Relaxed structures: P21/c SrNb2O6(011) on R-3m Bi2Te2S(0001)

1 cell of SrNb2O6(011) on 6 of Bi2Te2S(0001), with [100] along [10-10]; the film is strained by +3.6% and −4.1% in the plane and +0.5% along its normal. The learned potential PET-MAD placed the film on the substrate, for up to three pairs of terminations. DFT then relaxed up to 6 Å on each side of the interface, with the rest of the substrate held and the rest of the film rigid, and the same atoms of each slab alone.

The interface (36 Bi, 32 Nb, 96 O, 18 S, 16 Sr and 36 Te atoms), relaxed in r2SCAN+rVV10:
234
Lattice="0 7.3771 0 -12.7776 0 0 0 0 64" pbc="T T F"
Te -12.772 0.003 7.343
Te -8.512 0.003 7.343
Te -4.253 0.003 7.343
Te -10.642 3.692 7.343
Te -6.383 3.692 7.343
Te -2.124 3.692 7.343
Bi -10.643 1.235 9.115
Bi -6.384 1.235 9.115
Bi -2.124 1.235 9.115
Bi -12.772 4.924 9.115
Bi -8.513 4.924 9.115
Bi -4.254 4.924 9.115
S -12.773 2.462 10.857
S -8.514 2.462 10.857
S -4.254 2.462 10.857
S -10.643 6.15 10.857
S -6.384 6.15 10.857
S -2.125 6.15 10.857
Bi -8.518 0 12.581
Bi -4.259 0 12.581
Bi 0 0 12.581
Bi -10.648 3.689 12.581
Bi -6.389 3.689 12.581
Bi -2.13 3.689 12.581
Te -10.648 1.23 14.358
Te -6.389 1.23 14.358
Te -2.13 1.23 14.358
Te -8.518 4.918 14.358
Te -4.259 4.918 14.358
Te 0 4.918 14.358
Te -8.518 2.459 17.538
Te -4.259 2.459 17.538
Te 0 2.459 17.538
Te -10.648 6.148 17.538
Te -6.389 6.148 17.538
Te -2.13 6.148 17.538
Bi -8.518 0 19.315
Bi -4.259 0 19.315
Bi 0 0 19.315
Bi -10.648 3.689 19.315
Bi -6.389 3.689 19.315
Bi -2.13 3.689 19.315
S -10.648 1.23 21.045
S -6.389 1.23 21.045
S -2.13 1.23 21.045
S -8.518 4.918 21.045
S -4.259 4.918 21.045
S 0 4.918 21.045
Bi -8.518 2.459 22.775
Bi -4.259 2.459 22.775
Bi 0 2.459 22.775
Bi -10.648 6.148 22.775
Bi -6.389 6.148 22.775
Bi -2.13 6.148 22.775
Te -8.518 0 24.552
Te -4.259 0 24.552
Te 0 0 24.552
Te -10.648 3.689 24.552
Te -6.389 3.689 24.552
Te -2.13 3.689 24.552
Te -10.648 1.23 27.732
Te -6.389 1.23 27.732
Te -2.13 1.23 27.732
Te -8.518 4.918 27.732
Te -4.259 4.918 27.732
Te 0 4.918 27.732
Bi -8.518 2.459 29.509
Bi -4.259 2.459 29.509
Bi 0 2.459 29.509
Bi -10.648 6.148 29.509
Bi -6.389 6.148 29.509
Bi -2.13 6.148 29.509
S -8.559 0 31.213
S -10.664 3.659 31.228
S -6.384 3.702 31.24
S -4.238 0.004 31.256
S -2.119 3.665 31.269
S -12.772 7.373 31.257
Bi -6.333 1.313 32.934
Bi -8.531 4.905 32.929
Bi -2.179 1.209 33.017
Bi -10.657 1.294 32.963
Bi -4.223 4.849 33.026
Bi -0.062 4.938 33.006
Te -6.416 6.188 34.614
Te -10.616 6.176 34.71
Te -4.28 2.412 34.833
Te -0.012 2.441 34.784
Te -8.496 2.479 34.751
Te -2.167 6.126 34.829
Sr -12.474 4.978 37.409
O -4.054 6.485 37.428
O -4.055 3.501 37.456
Sr -6.014 4.968 37.678
O -8.828 4.971 37.846
O -9.308 1.278 38.304
O -1.223 3.387 38.307
O -1.229 6.571 38.302
O -7.105 2.929 38.609
O -7.109 7.013 38.612
Nb -9.215 3.19 38.677
O -11.054 3.438 38.679
O -11.057 6.508 38.695
Nb -9.22 6.746 38.685
Nb -3.011 3.201 38.884
Nb -3.028 6.765 38.864
O -3.016 1.296 39.013
O -12.469 1.289 39.402
O -3.212 4.985 39.716
Nb -0.014 3.028 40.118
Nb -0.021 6.928 40.117
O -12.727 4.977 40.154
O -6.517 4.973 40.202
O -4.705 2.811 40.333
O -4.709 7.146 40.323
Nb -6.504 3.038 40.415
Nb -6.507 6.91 40.414
O -8.92 3.353 40.468
O -8.917 6.592 40.476
O -1.713 2.887 40.86
O -1.711 7.075 40.864
O -7.155 1.286 40.976
Sr -9.69 1.285 41.719
O -11.773 2.766 41.682
O -11.773 7.188 41.681
Sr -3.336 1.288 41.932
Sr -2.339 4.981 42.091
O -6.745 3.522 42.432
Sr -8.955 4.974 42.431
O -6.741 6.429 42.437
O -11.42 4.978 43.105
O -3.904 3.432 43.296
O -3.902 6.527 43.305
O -9.71 2.839 43.584
O -9.707 7.11 43.586
O -5.532 1.288 43.674
Nb -11.978 3.227 43.711
Nb -11.988 6.763 43.713
O -1.038 3.53 43.845
O -1.045 6.448 43.828
Nb -5.678 3.208 43.929
Nb -5.682 6.75 43.938
O -12.088 1.292 43.973
O -2.507 1.295 44.353
O -5.832 4.971 44.732
O -9.036 4.975 45.104
Nb -2.669 6.892 45.149
O -7.306 2.738 45.241
Nb -2.667 3.056 45.156
O -7.296 7.192 45.258
Nb -9.146 3.038 45.37
O -2.812 4.979 45.408
Nb -9.136 6.878 45.367
O -11.406 3.423 45.497
O -11.409 6.535 45.494
O -4.439 2.833 45.79
O -4.441 7.119 45.789
O -9.699 1.288 45.977
Sr -12.218 1.295 46.649
O -1.641 2.731 46.671
O -1.64 7.216 46.665
Sr -6.034 1.302 46.986
Sr -4.932 4.981 47.107
O -9.319 3.552 47.419
Sr -11.521 4.985 47.437
O -9.322 6.439 47.427
O -1.261 4.992 48.112
O -6.523 3.446 48.303
O -6.521 6.54 48.312
O -12.329 2.852 48.592
O -12.326 7.124 48.594
O -8.15 1.301 48.681
Nb -1.82 3.24 48.718
Nb -1.829 6.776 48.72
O -3.664 6.461 48.836
Nb -8.297 3.221 48.936
O -3.657 3.544 48.852
Nb -8.301 6.763 48.946
O -1.929 1.305 48.981
O -5.126 1.308 49.36
O -8.451 4.985 49.739
O -11.655 4.989 50.112
O -9.925 2.751 50.248
Nb -5.286 3.069 50.163
Nb -5.288 6.905 50.156
O -9.915 7.205 50.265
Nb -11.765 3.051 50.377
O -5.431 4.992 50.416
Nb -11.754 6.891 50.374
O -1.247 3.437 50.504
O -1.25 6.548 50.502
O -7.058 2.847 50.797
O -7.06 7.133 50.796
O -12.318 1.302 50.984
Sr -2.022 1.303 51.631
O -4.21 2.768 51.662
O -4.214 7.215 51.658
Sr -8.638 1.303 51.987
Sr -7.612 4.993 52.171
O -11.976 3.505 52.414
Sr -1.256 4.993 52.374
O -11.976 6.481 52.415
O -9.264 3.403 53.195
O -3.777 4.993 53.158
O -9.264 6.582 53.199
O -2.005 2.896 53.61
O -2.005 7.09 53.609
Nb -4.453 3.233 53.676
Nb -4.454 6.753 53.673
O -6.245 3.471 53.754
O -6.246 6.517 53.753
O -4.438 1.304 53.902
O -11.012 1.305 53.971
Nb -10.929 3.252 53.964
Nb -10.929 6.73 53.967
O -7.766 1.304 54.371
O -11.266 4.992 54.664
O -7.929 4.994 55.041
Nb -7.91 3.087 55.231
Nb -7.913 6.899 55.231
Nb -1.733 3.076 55.395
Nb -1.733 6.912 55.396
O -12.671 2.846 55.494
O -3.838 3.326 55.479
O -3.837 6.66 55.477
O -12.671 7.142 55.494
O -1.65 4.994 55.737
O -9.714 2.907 55.787
O -9.716 7.079 55.788
O -2.132 1.306 56.273
Sr -4.934 1.302 56.463
O -6.862 2.786 56.629
O -6.866 7.199 56.631
Sr -11.209 1.306 56.652

The strained slab of P21/c SrNb2O6(011) alone (32 Nb, 96 O and 16 Sr atoms), relaxed in r2SCAN+rVV10:
144
Lattice="0 7.3771 0 -12.7776 0 0 0 0 33.6" pbc="T T F"
O -4.084 3.488 7.222
Sr -12.512 4.981 7.198
O -4.084 6.477 7.222
Sr -6.016 4.983 7.366
O -8.821 4.982 7.568
O -9.295 1.293 8.066
O -1.226 3.384 8.072
O -1.226 6.58 8.071
O -7.108 2.954 8.355
Nb -9.21 3.206 8.439
O -11.046 3.447 8.383
O -11.046 6.517 8.383
Nb -9.209 6.757 8.44
O -7.107 7.01 8.358
Nb -3.04 3.2 8.627
Nb -3.039 6.764 8.628
O -3.011 1.293 8.804
O -12.447 1.294 9.169
O -3.198 4.982 9.482
Nb -0.023 3.03 9.876
O -12.695 4.982 9.877
O -6.508 4.981 9.941
Nb -0.022 6.933 9.874
O -4.703 2.815 10.093
O -4.702 7.147 10.095
Nb -6.499 3.049 10.162
O -8.927 3.373 10.227
O -8.927 6.59 10.228
Nb -6.498 6.913 10.165
O -1.695 2.891 10.643
O -1.694 7.074 10.64
O -7.16 1.293 10.706
O -11.763 2.778 11.435
O -11.762 7.185 11.434
Sr -9.692 1.292 11.473
Sr -3.327 1.293 11.687
Sr -2.334 4.983 11.855
O -6.733 3.526 12.18
Sr -8.946 4.981 12.196
O -6.732 6.438 12.185
O -11.41 4.984 12.86
O -3.895 3.438 13.05
O -3.893 6.532 13.059
O -9.7 2.844 13.339
O -9.698 7.116 13.341
O -5.522 1.293 13.428
Nb -11.969 3.232 13.466
Nb -11.978 6.768 13.468
O -1.028 3.536 13.599
O -1.036 6.453 13.583
O -12.078 1.297 13.728
Nb -5.668 3.213 13.684
Nb -5.672 6.755 13.693
O -2.498 1.3 14.107
O -5.822 4.977 14.486
Nb -2.658 3.061 14.911
O -9.026 4.981 14.859
Nb -2.66 6.897 14.904
O -7.296 2.743 14.996
O -7.287 7.197 15.012
Nb -9.136 3.043 15.125
Nb -9.126 6.883 15.121
O -2.802 4.984 15.163
O -11.399 6.54 15.249
O -11.396 3.429 15.251
O -4.429 2.839 15.545
O -4.431 7.125 15.543
O -9.69 1.294 15.731
Sr -12.209 1.301 16.404
O -1.631 2.736 16.426
O -1.63 7.221 16.42
Sr -6.024 1.308 16.741
Sr -4.922 4.986 16.862
O -9.309 3.558 17.173
Sr -11.512 4.991 17.192
O -9.312 6.444 17.181
O -1.251 4.997 17.867
O -6.514 3.451 18.057
O -6.512 6.545 18.066
O -12.319 2.858 18.346
O -12.317 7.129 18.348
O -8.141 1.307 18.435
Nb -1.81 3.246 18.473
Nb -1.819 6.781 18.475
O -3.647 3.549 18.607
O -3.654 6.467 18.59
O -1.919 1.31 18.735
Nb -8.287 3.226 18.691
Nb -8.291 6.769 18.7
O -5.117 1.314 19.114
O -8.441 4.99 19.494
Nb -5.277 3.074 19.918
O -11.645 4.994 19.866
Nb -5.279 6.911 19.911
O -9.915 2.757 20.003
O -9.906 7.211 20.02
Nb -11.755 3.057 20.132
Nb -11.745 6.897 20.129
O -5.421 4.998 20.17
O -1.238 3.442 20.259
O -1.241 6.554 20.256
O -7.048 2.852 20.552
O -7.05 7.138 20.551
O -12.308 1.307 20.738
Sr -2.012 1.309 21.385
O -4.2 2.773 21.416
O -4.204 7.221 21.413
Sr -8.629 1.309 21.742
Sr -7.602 4.998 21.926
Sr -1.246 4.999 22.129
O -11.966 3.511 22.169
O -11.966 6.486 22.17
O -9.255 3.409 22.949
O -3.768 4.998 22.913
O -9.255 6.587 22.953
O -1.995 2.901 23.364
Nb -4.443 3.238 23.43
Nb -4.444 6.758 23.427
O -1.995 7.096 23.364
O -6.236 3.477 23.508
O -6.236 6.523 23.508
O -11.003 1.31 23.725
O -4.428 1.31 23.656
Nb -10.919 3.257 23.718
Nb -10.92 6.735 23.722
O -7.756 1.31 24.125
O -11.257 4.997 24.419
O -7.92 4.999 24.795
Nb -7.901 3.092 24.985
Nb -7.903 6.904 24.985
Nb -1.723 3.081 25.15
O -12.662 2.851 25.249
O -3.829 3.332 25.234
O -3.828 6.666 25.231
Nb -1.723 6.917 25.15
O -12.662 7.148 25.249
O -9.704 2.913 25.542
O -1.641 5 25.491
O -9.706 7.085 25.542
O -2.123 1.311 26.028
Sr -4.924 1.308 26.218
Sr -11.2 1.311 26.406
O -6.853 2.792 26.384
O -6.856 7.204 26.385

The interface (36 Bi, 32 Nb, 96 O, 18 S, 16 Sr and 36 Te atoms), relaxed in r2SCAN+rVV10:
234
Lattice="0 7.3771 0 -12.7776 0 0 0 0 64" pbc="T T F"
Te -12.772 0.003 7.276
Te -8.512 0.003 7.276
Te -4.253 0.003 7.276
Te -10.642 3.692 7.276
Te -6.383 3.692 7.276
Te -2.124 3.692 7.276
Bi -10.643 1.235 9.048
Bi -6.384 1.235 9.048
Bi -2.124 1.235 9.048
Bi -12.772 4.924 9.048
Bi -8.513 4.924 9.048
Bi -4.254 4.924 9.048
S -12.773 2.462 10.79
S -8.514 2.462 10.79
S -4.254 2.462 10.79
S -10.643 6.15 10.79
S -6.384 6.15 10.79
S -2.125 6.15 10.79
Bi -8.518 0 12.514
Bi -4.259 0 12.514
Bi 0 0 12.514
Bi -10.648 3.689 12.514
Bi -6.389 3.689 12.514
Bi -2.13 3.689 12.514
Te -10.648 1.23 14.291
Te -6.389 1.23 14.291
Te -2.13 1.23 14.291
Te -8.518 4.918 14.291
Te -4.259 4.918 14.291
Te 0 4.918 14.291
Te -8.518 2.459 17.471
Te -4.259 2.459 17.471
Te 0 2.459 17.471
Te -10.648 6.148 17.471
Te -6.389 6.148 17.471
Te -2.13 6.148 17.471
Bi -8.518 0 19.248
Bi -4.259 0 19.248
Bi 0 0 19.248
Bi -10.648 3.689 19.248
Bi -6.389 3.689 19.248
Bi -2.13 3.689 19.248
S -10.648 1.23 20.978
S -6.389 1.23 20.978
S -2.13 1.23 20.978
S -8.518 4.918 20.978
S -4.259 4.918 20.978
S 0 4.918 20.978
Bi -8.518 2.459 22.708
Bi -4.259 2.459 22.708
Bi 0 2.459 22.708
Bi -10.648 6.148 22.708
Bi -6.389 6.148 22.708
Bi -2.13 6.148 22.708
Te -8.518 0 24.485
Te -4.259 0 24.485
Te 0 0 24.485
Te -10.648 3.689 24.485
Te -6.389 3.689 24.485
Te -2.13 3.689 24.485
Te -10.648 1.23 27.665
Te -6.389 1.23 27.665
Te -2.13 1.23 27.665
Te -8.518 4.918 27.665
Te -4.259 4.918 27.665
Te 0 4.918 27.665
Bi -8.518 2.459 29.442
Bi -4.259 2.459 29.442
Bi 0 2.459 29.442
Bi -10.648 6.148 29.442
Bi -6.389 6.148 29.442
Bi -2.13 6.148 29.442
S -12.764 0.003 31.182
S -4.262 0.011 31.17
S -10.615 3.652 31.185
S -6.402 3.7 31.179
S -2.13 3.678 31.182
S -8.558 7.367 31.159
Bi -10.625 1.249 32.895
Bi -6.364 1.241 32.911
Bi -2.147 1.213 32.881
Bi -8.533 4.905 32.933
Bi -4.283 4.917 32.9
Bi -0.055 4.923 32.931
Te -0.019 2.399 34.665
Te -8.507 2.464 34.705
Te -4.241 2.476 34.651
Te -10.652 6.147 34.702
Te -6.383 6.137 34.7
Te -2.176 6.149 34.706
Sr -0.085 4.723 37.247
O -3.439 2.445 37.441
O -3.445 6.966 37.403
Sr -5.475 0.995 37.562
O -8.213 1 37.831
O -8.721 4.7 38.245
O -0.582 2.618 38.283
O -0.597 6.813 38.272
O -6.467 3.058 38.544
O -2.241 4.713 38.623
O -6.472 6.334 38.556
Nb -8.629 2.779 38.659
Nb -8.636 6.62 38.671
O -10.432 2.557 38.806
Nb -2.416 6.652 38.837
O -10.437 6.852 38.817
Nb -2.4 2.776 38.856
O -11.886 4.71 39.347
O -2.57 1.018 39.723
O -5.773 1.013 40.11
Nb -12.161 2.904 40.085
Nb -12.166 6.51 40.093
O -4.03 3.269 40.218
O -4.032 6.143 40.208
Nb -5.837 2.953 40.322
Nb -5.841 6.446 40.328
O -12.225 1.019 40.418
O -8.216 2.629 40.438
O -8.218 6.773 40.448
O -1.107 3.161 40.785
O -1.111 6.255 40.783
O -6.474 4.698 40.915
O -11.135 3.256 41.632
O -11.14 6.157 41.635
Sr -9.033 4.702 41.669
Sr -2.69 4.708 41.93
Sr -1.646 1.019 42.048
Sr -8.269 1.016 42.393
O -6.045 2.467 42.364
O -6.051 6.94 42.361
O -10.755 1.019 43.054
O -3.239 6.85 43.245
O -3.237 2.567 43.253
O -9.042 3.151 43.535
O -9.045 6.257 43.533
O -4.867 4.706 43.622
Nb -11.323 2.803 43.662
Nb -11.313 6.645 43.66
O -0.38 2.489 43.777
O -0.373 6.948 43.794
Nb -5.017 2.791 43.887
O -11.423 4.71 43.922
Nb -5.013 6.625 43.878
O -1.843 4.713 44.301
O -5.167 1.012 44.681
O -8.37 1.016 45.053
Nb -2.004 2.932 45.098
Nb -2.002 6.473 45.105
O -6.631 3.232 45.207
O -6.641 6.156 45.19
Nb -8.47 2.918 45.316
Nb -8.481 6.455 45.319
O -2.147 1.02 45.357
O -10.744 2.576 45.443
O -10.741 6.841 45.446
O -3.776 3.16 45.738
O -3.774 6.251 45.739
O -9.034 4.706 45.925
O -0.975 3.256 46.614
Sr -11.553 4.713 46.598
O -0.975 6.149 46.62
Sr -5.369 4.72 46.935
Sr -4.267 1.021 47.056
Sr -10.856 1.026 47.386
O -8.656 2.479 47.375
O -8.654 6.97 47.367
O -0.596 1.032 48.061
O -5.856 2.581 48.261
O -5.858 6.864 48.252
O -11.661 3.164 48.542
O -11.664 6.27 48.54
O -7.485 4.719 48.63
Nb -1.164 2.817 48.669
Nb -1.155 6.658 48.667
O -2.999 2.502 48.784
O -2.992 6.962 48.801
Nb -7.636 2.804 48.894
O -1.264 4.723 48.929
Nb -7.632 6.639 48.885
O -4.461 4.726 49.309
O -7.786 1.026 49.688
O -10.989 1.029 50.06
Nb -4.623 2.946 50.105
Nb -4.621 6.487 50.112
O -9.25 3.246 50.214
O -9.259 6.169 50.197
Nb -11.089 2.932 50.323
Nb -11.1 6.469 50.326
O -4.766 1.033 50.364
O -0.585 2.589 50.45
O -0.582 6.854 50.453
O -6.395 3.173 50.745
O -6.393 6.265 50.746
O -11.653 4.719 50.932
O -3.579 3.261 51.623
Sr -1.374 4.721 51.575
O -3.574 6.18 51.626
Sr -8.01 4.722 51.936
Sr -6.927 1.033 52.065
Sr -0.576 1.034 52.324
O -11.271 2.491 52.364
O -11.27 6.952 52.363
O -3.133 1.034 53.095
O -8.523 2.575 53.187
O -8.523 6.868 53.184
O -1.399 3.124 53.524
O -1.396 6.321 53.525
O -10.157 4.722 53.599
Nb -3.789 2.783 53.656
Nb -3.788 6.662 53.658
O -5.595 2.469 53.772
O -5.594 6.976 53.771
Nb -10.224 2.831 53.902
O -3.856 4.722 53.882
Nb -10.224 6.61 53.9
O -7.056 4.723 54.257
O -10.504 1.034 54.669
Nb -7.19 2.98 55.15
O -11.966 3.193 55.188
O -11.962 6.255 55.193
Nb -7.188 6.466 55.152
Nb -0.99 2.965 55.299
Nb -0.987 6.481 55.299
O -7.37 1.034 55.354
O -3.154 2.683 55.425
O -3.155 6.761 55.427
O -0.897 1.034 55.682
O -9.012 3.12 55.719
O -9.008 6.322 55.72
O -1.419 4.724 56.158
Sr -4.178 4.721 56.435
O -6.167 3.292 56.568
O -6.161 6.154 56.566
Sr -9.435 1.031 56.726

The strained slab of P21/c SrNb2O6(011) alone (32 Nb, 96 O and 16 Sr atoms), relaxed in r2SCAN+rVV10:
144
Lattice="0 7.3771 0 -12.7776 0 0 0 0 33.6" pbc="T T F"
Sr -0.209 4.709 7.063
O -3.464 2.458 7.231
O -3.463 6.961 7.231
Sr -5.453 1.021 7.353
O -8.22 1.02 7.63
O -0.616 2.619 8.078
O -8.721 4.708 8.078
O -0.617 6.798 8.079
O -6.477 3.061 8.359
O -2.264 4.709 8.44
O -6.478 6.356 8.356
Nb -8.633 2.783 8.488
Nb -8.634 6.634 8.487
O -10.435 2.561 8.618
O -10.436 6.856 8.618
Nb -2.443 2.765 8.654
Nb -2.443 6.653 8.654
O -11.914 4.709 9.113
O -2.593 1.02 9.54
O -5.768 1.019 9.914
Nb -12.178 2.909 9.887
Nb -12.178 6.507 9.889
O -4.04 3.275 10.03
O -4.04 6.141 10.028
Nb -5.847 2.959 10.136
Nb -5.847 6.456 10.133
O -12.238 1.02 10.196
O -8.219 2.626 10.264
O -8.22 6.789 10.262
O -1.111 3.163 10.597
O -1.111 6.255 10.6
O -6.487 4.708 10.717
O -11.146 3.257 11.43
O -11.147 6.16 11.431
Sr -9.043 4.708 11.475
Sr -2.692 4.708 11.738
Sr -1.643 1.021 11.857
Sr -8.266 1.018 12.212
O -6.05 2.472 12.172
O -6.051 6.945 12.166
O -10.754 1.022 12.86
O -3.237 2.57 13.059
O -3.239 6.853 13.05
O -9.042 3.154 13.341
O -9.044 6.259 13.339
O -4.866 4.709 13.428
Nb -11.322 2.806 13.467
Nb -11.313 6.647 13.466
O -0.379 2.491 13.583
O -0.372 6.951 13.599
Nb -5.016 2.793 13.693
O -11.422 4.712 13.728
Nb -5.012 6.628 13.683
O -1.842 4.715 14.107
O -5.166 1.015 14.486
O -8.37 1.019 14.859
Nb -2.004 2.935 14.903
Nb -2.002 6.476 14.91
O -6.631 3.235 15.012
O -6.64 6.159 14.995
Nb -8.47 2.921 15.121
Nb -8.48 6.458 15.124
O -2.146 1.022 15.163
O -10.743 2.578 15.249
O -10.74 6.844 15.251
O -3.775 3.163 15.543
O -3.773 6.254 15.544
O -9.033 4.709 15.731
O -0.974 3.259 16.42
Sr -11.553 4.716 16.403
O -0.975 6.151 16.426
Sr -5.368 4.723 16.741
Sr -4.266 1.024 16.861
Sr -10.856 1.029 17.192
O -8.656 2.482 17.181
O -8.653 6.973 17.173
O -0.595 1.035 17.867
O -5.856 2.583 18.066
O -5.858 6.866 18.057
O -11.661 3.167 18.348
O -11.663 6.273 18.346
O -7.485 4.722 18.435
Nb -1.163 2.819 18.475
Nb -1.154 6.661 18.473
O -2.998 2.505 18.59
O -2.991 6.964 18.606
Nb -7.635 2.807 18.7
O -1.263 4.726 18.735
Nb -7.631 6.641 18.691
O -4.461 4.729 19.114
O -7.785 1.028 19.494
O -10.989 1.032 19.866
Nb -4.623 2.948 19.911
Nb -4.621 6.489 19.918
O -9.25 3.249 20.02
O -9.259 6.172 20.003
Nb -11.089 2.935 20.129
Nb -11.099 6.472 20.132
O -4.765 1.036 20.17
O -0.585 2.592 20.256
O -0.582 6.857 20.258
O -6.394 3.176 20.55
O -6.392 6.267 20.552
O -11.652 4.722 20.738
O -3.578 3.264 21.428
Sr -1.374 4.724 21.381
O -3.573 6.183 21.432
Sr -8.01 4.724 21.741
Sr -6.927 1.036 21.871
Sr -0.576 1.037 22.13
O -11.27 2.494 22.169
O -11.269 6.955 22.169
O -3.132 1.036 22.901
O -8.522 2.578 22.992
O -8.523 6.87 22.99
O -1.398 3.126 23.33
O -1.395 6.324 23.331
O -10.157 4.724 23.404
Nb -3.789 2.786 23.462
Nb -3.787 6.665 23.464
O -5.595 2.471 23.577
O -5.593 6.978 23.576
Nb -10.224 2.834 23.708
O -3.856 4.725 23.687
Nb -10.224 6.613 23.706
O -7.055 4.725 24.063
O -10.504 1.036 24.475
Nb -7.19 2.983 24.956
O -11.966 3.196 24.994
O -11.962 6.257 24.998
Nb -7.188 6.468 24.957
Nb -0.989 2.967 25.104
Nb -0.986 6.483 25.104
O -7.369 1.036 25.16
O -3.154 2.686 25.231
O -3.154 6.764 25.233
O -0.896 1.037 25.488
O -9.011 3.123 25.525
O -9.008 6.324 25.526
O -1.418 4.726 25.964
Sr -4.177 4.724 26.241
O -6.167 3.294 26.373
O -6.16 6.157 26.372
Sr -9.435 1.034 26.531
